Relaxed structures: Fm-3m Al(111) on Pm-3n Cr3Si(111)

21 cells of Al(111) on 4 of Cr3Si(111), with [4-51] along [10-1]; the film is strained by −2.0% and −2.0% in the plane and +1.8% along its normal. The learned potential PET-MAD placed the film on the substrate, for up to three pairs of terminations. DFT then relaxed up to 6 Å on each side of the interface, with the rest of the substrate held and the rest of the film rigid, and the same atoms of each slab alone.

The interface (Al126Cr108Si36), relaxed in r2SCAN+rVV10:
270
Lattice="12.6315 0 0 -6.3158 10.9392 0 0 0 38.4" pbc="T T F"
Si 6.313 -0.001 6.904
Si 12.629 -0.001 6.904
Si 3.155 5.469 6.904
Si 9.471 5.469 6.904
Cr 3.946 0.476 7.68
Cr 10.261 0.476 7.68
Cr 1.601 1.816 7.68
Cr 7.917 1.816 7.68
Cr 3.93 3.178 7.679
Cr 10.245 3.178 7.679
Cr 0.788 5.946 7.68
Cr 7.104 5.946 7.68
Cr -1.556 7.285 7.68
Cr 4.759 7.285 7.68
Cr 0.772 8.648 7.679
Cr 7.088 8.648 7.679
Si -0.001 3.647 8.273
Si 6.315 3.647 8.273
Si -3.159 9.117 8.273
Si 3.157 9.117 8.273
Cr 1.586 0.097 8.786
Cr 7.902 0.097 8.786
Cr 5.441 1.328 8.788
Cr 11.757 1.328 8.788
Cr 2.447 4.05 8.79
Cr 8.763 4.05 8.79
Cr -1.572 5.566 8.786
Cr 4.744 5.566 8.786
Cr 2.283 6.797 8.788
Cr 8.599 6.797 8.788
Cr -0.71 9.52 8.79
Cr 5.605 9.52 8.79
Si 3.159 1.825 9.578
Si 9.474 1.825 9.578
Si 0.001 7.295 9.578
Si 6.317 7.295 9.578
Cr 0.795 2.3 10.168
Cr 7.11 2.3 10.168
Cr -1.565 3.633 10.17
Cr 4.751 3.633 10.17
Cr 0.769 5.009 10.168
Cr 7.085 5.009 10.168
Cr -2.363 7.769 10.168
Cr 3.952 7.769 10.168
Cr -4.723 9.102 10.17
Cr 1.593 9.102 10.17
Cr -2.389 10.478 10.168
Cr 3.927 10.478 10.168
Si 0.001 0.002 10.759
Si 6.316 0.002 10.759
Si -3.157 5.471 10.759
Si 3.159 5.471 10.759
Cr 2.371 0.439 11.432
Cr 8.687 0.439 11.432
Cr 4.752 1.836 11.431
Cr 11.068 1.836 11.431
Cr 2.353 3.199 11.432
Cr 8.669 3.199 11.432
Cr -0.787 5.908 11.432
Cr 5.529 5.908 11.432
Cr 1.594 7.305 11.431
Cr 7.91 7.305 11.431
Cr -0.805 8.668 11.432
Cr 5.511 8.668 11.432
Si 0.001 3.648 12.095
Si 6.317 3.648 12.095
Si -3.156 9.117 12.095
Si 3.159 9.117 12.095
Cr 0.778 1.363 12.739
Cr 7.095 1.363 12.739
Cr -2.369 4.112 12.732
Cr 3.948 4.117 12.738
Cr 1.589 5.463 12.741
Cr 7.903 5.468 12.735
Cr -2.374 6.833 12.734
Cr 3.942 6.832 12.736
Cr -5.524 9.585 12.737
Cr 0.788 9.581 12.735
Cr -1.569 10.932 12.74
Cr 4.744 10.938 12.737
Si 3.158 1.826 13.356
Si 9.464 1.827 13.352
Si 0.003 7.286 13.352
Si 6.322 7.302 13.352
Cr -0.807 2.271 14.024
Cr 5.515 2.278 14.024
Cr 1.589 3.641 14.023
Cr 7.897 3.66 14.017
Cr -0.797 5.012 14.021
Cr 5.528 5.037 14.025
Cr -3.937 7.744 14.018
Cr 2.369 7.736 14.019
Cr -1.56 9.108 14.024
Cr 4.75 9.125 14.017
Cr -3.943 10.496 14.024
Cr 2.358 10.492 14.02
Si 0.009 0.01 14.705
Si 6.307 0.004 14.705
Si -3.156 5.47 14.694
Si 3.164 5.463 14.709
Cr 3.939 0.465 15.315
Cr 10.242 0.463 15.304
Cr 1.594 1.829 15.316
Cr 7.884 1.839 15.311
Cr 3.944 3.18 15.317
Cr 10.234 3.17 15.314
Cr 0.784 5.91 15.308
Cr 7.103 5.963 15.312
Cr -1.545 7.28 15.315
Cr 4.756 7.311 15.308
Cr 0.793 8.639 15.305
Cr 7.121 8.664 15.309
Si -0.011 3.63 15.907
Si 6.306 3.668 15.904
Si -3.138 9.119 15.905
Si 3.157 9.118 15.909
Cr -0.802 1.394 16.615
Cr 8.636 4.163 16.639
Cr -1.607 5.397 16.639
Cr 4.77 5.477 16.62
Cr -3.865 6.852 16.636
Cr 2.408 6.867 16.595
Cr -0.8 9.544 16.618
Cr 5.486 9.593 16.586
Cr 1.582 10.897 16.59
Cr 5.553 1.408 16.663
Cr 2.327 4.105 16.665
Cr -4.716 10.904 16.664
Si 3.159 1.821 17.263
Si 9.359 1.829 17.26
Si 0.05 7.181 17.261
Si 6.385 7.392 17.261
Cr 0.813 2.259 17.829
Cr -1.601 3.518 17.799
Cr 4.706 3.633 17.832
Cr 7.001 5.098 17.793
Cr -2.248 7.804 17.792
Cr 4.049 7.856 17.821
Cr 1.612 8.978 17.822
Cr -2.366 10.514 17.839
Cr 3.801 10.519 17.829
Cr 7.036 2.479 17.899
Cr 0.651 4.85 17.907
Cr -4.533 9.077 17.901
Al 3.194 5.562 18.604
Al 0.061 10.866 18.601
Al 6.213 10.925 18.599
Al 8.924 3.942 19.244
Al -1.555 5.77 19.241
Al 8.417 6.71 19.241
Al 2.224 0.523 19.455
Al 4.747 1.673 19.453
Al 2.492 3.278 19.451
Al 10.453 1.454 19.573
Al 5.502 6.623 19.567
Al -0.18 8.338 19.562
Al -0.26 3.315 19.939
Al 6.163 4.037 19.933
Al 2.57 7.718 19.904
Al -2.751 9.052 19.938
Al 4.662 9.312 19.909
Al 2.234 10.326 19.909
Al 7.575 1.757 20.18
Al 1.011 5.678 20.185
Al 7.205 8.974 20.18
Al -3.156 5.467 21.709
Al 3.158 1.821 21.88
Al 10.381 2.851 22.05
Al 6.757 6 22.026
Al -1.336 7.555 22.028
Al 11.318 0.269 22.122
Al 4.055 6.477 22.107
Al 0.424 9.666 22.113
Al 5.821 1.329 22.169
Al 7.708 3.446 22.216
Al 2.261 4.375 22.169
Al -0.516 4.942 22.223
Al -4.021 8.016 22.22
Al 3.158 9.115 22.204
Al -4.914 10.701 22.172
Al 8.616 0.763 22.3
Al 0.473 2.311 22.279
Al 4.929 3.911 22.275
Al 1.357 7.075 22.301
Al 5.83 8.57 22.303
Al -2.231 10.186 22.275
Al 7.07 0.247 24.524
Al 4.363 0.768 24.524
Al 1.656 1.289 24.524
Al 11.581 1.81 24.524
Al 8.874 2.331 24.524
Al 6.167 2.852 24.524
Al 3.461 3.372 24.524
Al 0.754 3.893 24.524
Al -1.953 4.414 24.524
Al 7.972 4.935 24.524
Al 5.265 5.456 24.524
Al 2.558 5.977 24.524
Al -0.148 6.498 24.524
Al -2.855 7.019 24.524
Al 7.069 7.54 24.524
Al 4.363 8.061 24.524
Al 1.656 8.582 24.524
Al -1.051 9.102 24.524
Al -3.757 9.623 24.524
Al 6.167 10.144 24.524
Al 3.461 10.665 24.524
Al 2.859 0.247 26.861
Al 0.152 0.768 26.861
Al 10.077 1.289 26.861
Al 7.37 1.81 26.861
Al 4.663 2.331 26.861
Al 1.957 2.852 26.861
Al -0.75 3.372 26.861
Al 9.175 3.893 26.861
Al 6.468 4.414 26.861
Al 3.761 4.935 26.861
Al 1.054 5.456 26.861
Al -1.652 5.977 26.861
Al 8.273 6.498 26.861
Al 5.566 7.019 26.861
Al 2.859 7.54 26.861
Al 0.152 8.061 26.861
Al -2.554 8.582 26.861
Al 7.37 9.102 26.861
Al 4.663 9.623 26.861
Al 1.957 10.144 26.861
Al -0.75 10.665 26.861
Al 11.277 0.252 29.191
Al 8.57 0.773 29.191
Al 5.864 1.294 29.191
Al 3.157 1.815 29.191
Al 0.45 2.336 29.191
Al 10.375 2.857 29.191
Al 7.668 3.377 29.191
Al 4.962 3.898 29.191
Al 2.255 4.419 29.191
Al -0.452 4.94 29.191
Al 9.473 5.461 29.191
Al 6.766 5.982 29.191
Al 4.059 6.503 29.191
Al 1.352 7.024 29.191
Al -1.354 7.545 29.191
Al -4.061 8.066 29.191
Al 5.864 8.587 29.191
Al 3.157 9.107 29.191
Al 0.45 9.629 29.191
Al -2.256 10.149 29.191
Al -4.963 10.67 29.191
Al 7.062 0.253 31.546
Al 4.355 0.774 31.546
Al 1.648 1.294 31.546
Al 11.573 1.815 31.546
Al 8.866 2.336 31.546
Al 6.159 2.857 31.546
Al 3.453 3.378 31.546
Al 0.746 3.899 31.546
Al -1.961 4.42 31.546
Al 7.964 4.941 31.546
Al 5.257 5.462 31.546
Al 2.55 5.983 31.546
Al -0.156 6.504 31.546
Al -2.863 7.025 31.546
Al 7.062 7.545 31.546
Al 4.355 8.066 31.546
Al 1.648 8.587 31.546
Al -1.059 9.108 31.546
Al -3.765 9.629 31.546
Al 6.159 10.15 31.546
Al 3.453 10.671 31.546

The strained slab of Fm-3m Al(111) alone (Al126), relaxed in r2SCAN+rVV10:
126
Lattice="12.6315 0 0 -6.3158 10.9392 0 0 0 25.6" pbc="T T F"
Al 2.861 0.266 6.948
Al 0.155 0.786 6.948
Al 10.08 1.307 6.948
Al 7.373 1.828 6.948
Al 4.666 2.349 6.948
Al 1.959 2.87 6.948
Al -0.748 3.391 6.948
Al 9.177 3.912 6.948
Al 6.471 4.433 6.948
Al 3.764 4.954 6.948
Al 1.057 5.475 6.948
Al -1.65 5.995 6.948
Al 8.275 6.516 6.948
Al 5.568 7.037 6.948
Al 2.862 7.558 6.948
Al 0.155 8.079 6.948
Al -2.552 8.6 6.948
Al -5.259 9.121 6.948
Al 4.666 9.642 6.948
Al 1.959 10.163 6.948
Al -0.748 10.684 6.948
Al 11.281 0.266 9.297
Al 8.575 0.787 9.297
Al 5.868 1.308 9.297
Al 3.161 1.829 9.297
Al 0.454 2.349 9.297
Al 10.379 2.87 9.297
Al 7.672 3.391 9.297
Al 4.965 3.912 9.297
Al 2.259 4.433 9.297
Al -0.448 4.954 9.297
Al -3.155 5.475 9.297
Al 6.77 5.996 9.297
Al 4.063 6.517 9.297
Al 1.356 7.038 9.297
Al -1.35 7.559 9.297
Al -4.057 8.079 9.297
Al 5.868 8.6 9.297
Al 3.161 9.121 9.297
Al 0.454 9.642 9.297
Al -2.253 10.163 9.297
Al -4.959 10.684 9.297
Al 7.066 0.268 11.63
Al 4.359 0.788 11.63
Al 1.652 1.309 11.63
Al -1.055 1.83 11.63
Al 8.87 2.351 11.63
Al 6.163 2.872 11.63
Al 3.457 3.393 11.63
Al 0.75 3.914 11.63
Al -1.957 4.435 11.63
Al 7.968 4.956 11.63
Al 5.261 5.477 11.63
Al 2.554 5.998 11.63
Al -0.152 6.519 11.63
Al -2.859 7.039 11.63
Al 7.066 7.56 11.63
Al 4.359 8.081 11.63
Al 1.652 8.602 11.63
Al -1.055 9.123 11.63
Al -3.761 9.644 11.63
Al 6.163 10.165 11.63
Al 3.457 10.686 11.63
Al 2.855 0.268 13.967
Al 0.148 0.788 13.967
Al 10.073 1.309 13.967
Al 7.366 1.83 13.967
Al 4.66 2.351 13.967
Al 1.953 2.872 13.967
Al -0.754 3.393 13.967
Al 9.171 3.914 13.967
Al 6.464 4.435 13.967
Al 3.757 4.956 13.967
Al 1.051 5.477 13.967
Al -1.656 5.998 13.967
Al 8.269 6.519 13.967
Al 5.562 7.039 13.967
Al 2.855 7.56 13.967
Al 0.148 8.081 13.967
Al -2.558 8.602 13.967
Al -5.265 9.123 13.967
Al 4.66 9.644 13.967
Al 1.953 10.165 13.967
Al -0.754 10.686 13.967
Al 11.273 0.273 16.297
Al 8.567 0.793 16.297
Al 5.86 1.314 16.297
Al 3.153 1.835 16.297
Al 0.446 2.356 16.297
Al 10.371 2.877 16.297
Al 7.664 3.398 16.297
Al 4.958 3.919 16.297
Al 2.251 4.44 16.297
Al -0.456 4.961 16.297
Al -3.163 5.482 16.297
Al 6.762 6.003 16.297
Al 4.055 6.524 16.297
Al 1.349 7.045 16.297
Al -1.358 7.565 16.297
Al -4.065 8.086 16.297
Al 5.86 8.607 16.297
Al 3.153 9.128 16.297
Al 0.446 9.649 16.297
Al -2.26 10.17 16.297
Al -4.967 10.691 16.297
Al 7.058 0.273 18.652
Al 4.351 0.794 18.652
Al 1.644 1.315 18.652
Al 11.569 1.836 18.652
Al 8.862 2.357 18.652
Al 6.155 2.878 18.652
Al 3.449 3.399 18.652
Al 0.742 3.92 18.652
Al -1.965 4.441 18.652
Al 7.96 4.962 18.652
Al 5.253 5.482 18.652
Al 2.546 6.003 18.652
Al -0.16 6.524 18.652
Al -2.867 7.045 18.652
Al 7.058 7.566 18.652
Al 4.351 8.087 18.652
Al 1.644 8.608 18.652
Al -1.063 9.129 18.652
Al -3.769 9.65 18.652
Al 6.155 10.171 18.652
Al 3.449 10.691 18.652

The interface (Al126Cr108Si36), relaxed in r2SCAN+rVV10:
270
Lattice="12.6315 0 0 -6.3158 10.9392 0 0 0 38.4" pbc="T T F"
Cr 3.902 0.498 7.145
Cr 10.217 0.498 7.145
Cr 1.645 1.839 7.144
Cr 7.961 1.839 7.144
Cr 3.929 3.13 7.144
Cr 10.245 3.13 7.144
Cr 0.744 5.968 7.145
Cr 7.06 5.968 7.145
Cr -1.512 7.309 7.144
Cr 4.803 7.309 7.144
Cr 0.771 8.6 7.144
Cr 7.087 8.6 7.144
Si 0 3.646 7.612
Si 6.316 3.646 7.612
Si -3.158 9.115 7.612
Si 3.158 9.115 7.612
Cr 1.58 0.12 8.181
Cr 7.896 0.12 8.181
Cr 5.423 1.306 8.182
Cr 11.738 1.306 8.182
Cr 2.475 4.045 8.186
Cr 8.791 4.045 8.186
Cr -1.578 5.59 8.181
Cr 4.738 5.59 8.181
Cr 2.265 6.775 8.182
Cr 8.581 6.775 8.182
Cr -0.683 9.514 8.186
Cr 5.633 9.514 8.186
Si 3.16 1.824 9.042
Si 9.475 1.824 9.042
Si 0.002 7.294 9.042
Si 6.318 7.294 9.042
Cr 0.788 2.304 9.553
Cr 7.104 2.304 9.553
Cr -1.556 3.638 9.556
Cr 4.76 3.638 9.556
Cr 0.77 5 9.555
Cr 7.086 5 9.555
Cr -2.37 7.773 9.553
Cr 3.946 7.773 9.553
Cr -4.714 9.107 9.556
Cr 1.602 9.107 9.556
Cr -2.388 10.469 9.555
Cr 3.928 10.469 9.555
Si 0.001 0.002 10.171
Si 6.317 0.002 10.171
Si -3.157 5.472 10.171
Si 3.159 5.472 10.171
Cr 2.367 0.433 10.844
Cr 8.683 0.433 10.844
Cr 4.759 1.834 10.843
Cr 11.074 1.834 10.843
Cr 2.35 3.205 10.843
Cr 8.666 3.205 10.843
Cr -0.791 5.902 10.844
Cr 5.525 5.902 10.844
Cr 1.601 7.304 10.843
Cr 7.917 7.304 10.843
Cr -0.808 8.675 10.843
Cr 5.508 8.675 10.843
Si 0.001 3.647 11.498
Si 6.317 3.647 11.498
Si -3.157 9.117 11.498
Si 3.159 9.117 11.498
Cr 4.737 0 12.123
Cr 11.053 0 12.123
Cr 0.79 1.367 12.123
Cr 7.105 1.367 12.123
Cr -2.368 4.102 12.123
Cr 3.947 4.102 12.123
Cr 1.579 5.47 12.123
Cr 7.895 5.47 12.123
Cr -2.368 6.837 12.123
Cr 3.947 6.837 12.123
Cr -5.526 9.572 12.123
Cr 0.79 9.572 12.123
Si 3.159 1.813 12.762
Si 9.474 1.819 12.763
Si -0.006 7.3 12.766
Si 6.322 7.301 12.763
Cr -0.789 2.265 13.407
Cr 5.525 2.275 13.411
Cr 1.59 3.649 13.412
Cr 7.908 3.654 13.406
Cr -0.792 5.015 13.411
Cr 5.521 5.021 13.412
Cr 2.365 7.744 13.417
Cr -3.94 7.753 13.432
Cr -1.582 9.124 13.436
Cr 4.737 9.115 13.425
Cr -3.948 10.477 13.436
Cr 2.358 10.479 13.418
Si -3.151 5.483 14.078
Si 3.159 5.471 14.097
Si -6.307 10.925 14.082
Si -0.007 10.936 14.087
Cr 10.254 0.432 14.696
Cr 3.944 0.455 14.723
Cr 1.592 1.836 14.708
Cr 7.892 1.83 14.696
Cr 3.953 3.174 14.694
Cr 10.279 3.188 14.691
Cr 0.772 5.928 14.693
Cr 7.097 5.933 14.697
Cr -1.581 7.299 14.72
Cr 4.748 7.308 14.703
Cr 0.793 8.646 14.722
Cr 7.112 8.659 14.724
Si -0.002 3.633 15.315
Si 6.331 3.651 15.307
Si -3.152 9.119 15.4
Si 3.151 9.114 15.351
Cr -0.787 1.399 15.926
Cr 8.662 4.1 15.934
Cr 5.556 1.444 15.976
Cr 2.331 4.065 15.999
Cr -1.531 5.413 15.979
Cr 4.787 5.437 16.005
Cr -3.917 6.863 16.024
Cr 2.346 6.878 15.999
Cr -0.819 9.59 16.035
Cr 5.47 9.557 16.02
Cr -4.722 10.914 16.017
Cr 1.604 10.909 15.963
Si 9.477 1.816 16.578
Si 6.356 7.304 16.641
Si 3.171 1.785 16.668
Si -0.058 7.311 16.659
Cr 4.792 3.546 17.217
Cr 0.682 5.028 17.194
Cr 7.106 5.011 17.23
Cr 4.031 7.775 17.216
Cr 0.778 2.309 17.266
Cr 1.606 9.1 17.328
Cr -4.722 9.151 17.341
Cr 7.202 2.495 17.384
Cr -1.455 3.474 17.402
Cr -2.392 7.761 17.361
Cr 3.738 10.429 17.435
Cr -2.365 10.483 17.367
Si 3.149 5.474 17.696
Si 12.454 0.076 17.77
Si 6.38 0.189 17.78
Si -3.058 5.336 17.773
Al 2.005 0.525 18.725
Al 8.001 6.992 18.723
Al -0.587 8.963 18.744
Al 2.519 3.215 18.767
Al 5.395 6.007 18.794
Al 1.358 7.061 18.781
Al 5.974 8.731 18.845
Al 9.442 1.837 19.068
Al -0.336 2.168 19.545
Al 7.655 4.173 19.535
Al -3.209 9.129 19.521
Al 4.436 0.69 19.59
Al -1.637 6.746 19.581
Al 3.614 8.165 19.646
Al 1.961 10.228 19.572
Al 4.998 3.44 19.724
Al 0.346 4.754 19.66
Al 6.919 1.572 19.82
Al -2.256 4.16 19.83
Al 4.656 10.779 19.851
Al 3.077 5.468 20.111
Al 6.971 7.06 21.316
Al 2.456 1.285 21.52
Al -0.254 8.11 21.613
Al -0.213 0.776 21.942
Al 0.681 3.352 21.919
Al 6.1 4.494 21.922
Al 8.77 5 21.922
Al -2.991 7.562 21.887
Al 5.225 9.108 21.861
Al -4.753 9.645 21.887
Al -2.051 10.15 21.92
Al 0.633 10.688 21.923
Al 9.63 0.279 22.042
Al 5.178 1.815 21.978
Al 10.602 2.814 22.04
Al 3.36 3.818 22.04
Al -1.169 5.486 21.965
Al 1.49 6.052 22.024
Al 4.353 6.573 22.025
Al 2.419 8.629 21.96
Al 7.916 2.41 22.055
Al 5.461 0.26 24.284
Al 8.167 0.781 24.284
Al 10.874 1.302 24.284
Al 0.949 1.823 24.284
Al 3.656 2.344 24.284
Al 6.363 2.865 24.284
Al 9.07 3.385 24.284
Al -0.855 3.906 24.284
Al 1.852 4.427 24.284
Al 4.558 4.948 24.284
Al 7.265 5.469 24.284
Al -2.66 5.99 24.284
Al 0.047 6.511 24.284
Al 2.754 7.032 24.284
Al 5.461 7.553 24.284
Al -4.464 8.074 24.284
Al -1.757 8.595 24.284
Al 0.949 9.116 24.284
Al 3.656 9.636 24.284
Al 6.363 10.157 24.284
Al -3.562 10.678 24.284
Al 1.25 0.26 26.622
Al 3.957 0.781 26.622
Al 6.664 1.302 26.622
Al 9.37 1.823 26.622
Al -0.554 2.344 26.622
Al 2.152 2.865 26.622
Al 4.859 3.385 26.622
Al 7.566 3.906 26.622
Al -2.359 4.427 26.622
Al 0.348 4.948 26.622
Al 3.055 5.469 26.622
Al 5.761 5.99 26.622
Al 8.468 6.511 26.622
Al -1.457 7.032 26.622
Al 1.25 7.553 26.622
Al 3.957 8.074 26.622
Al 6.664 8.595 26.622
Al -3.261 9.116 26.622
Al -0.554 9.636 26.622
Al 2.152 10.157 26.622
Al 4.859 10.678 26.622
Al 9.677 0.26 28.952
Al -0.248 0.781 28.952
Al 2.459 1.302 28.952
Al 5.166 1.823 28.952
Al 7.872 2.344 28.952
Al 10.579 2.865 28.952
Al 0.655 3.386 28.952
Al 3.361 3.906 28.952
Al 6.068 4.428 28.952
Al 8.775 4.948 28.952
Al -1.15 5.469 28.952
Al 1.557 5.99 28.952
Al 4.263 6.511 28.952
Al 6.97 7.032 28.952
Al -2.955 7.553 28.952
Al -0.248 8.074 28.952
Al 2.459 8.595 28.952
Al 5.166 9.116 28.952
Al -4.759 9.637 28.952
Al -2.052 10.158 28.952
Al 0.654 10.678 28.952
Al 5.47 0.256 31.306
Al 8.176 0.777 31.306
Al 10.883 1.298 31.306
Al 0.958 1.819 31.306
Al 3.665 2.34 31.306
Al 6.372 2.861 31.306
Al 9.079 3.381 31.306
Al -0.846 3.902 31.306
Al 1.861 4.423 31.306
Al 4.567 4.944 31.306
Al 7.274 5.465 31.306
Al -2.651 5.986 31.306
Al 0.056 6.507 31.306
Al 2.763 7.028 31.306
Al 5.47 7.549 31.306
Al -4.455 8.07 31.306
Al -1.748 8.591 31.306
Al 0.958 9.111 31.306
Al 3.665 9.633 31.306
Al 6.372 10.153 31.306
Al -3.553 10.674 31.306
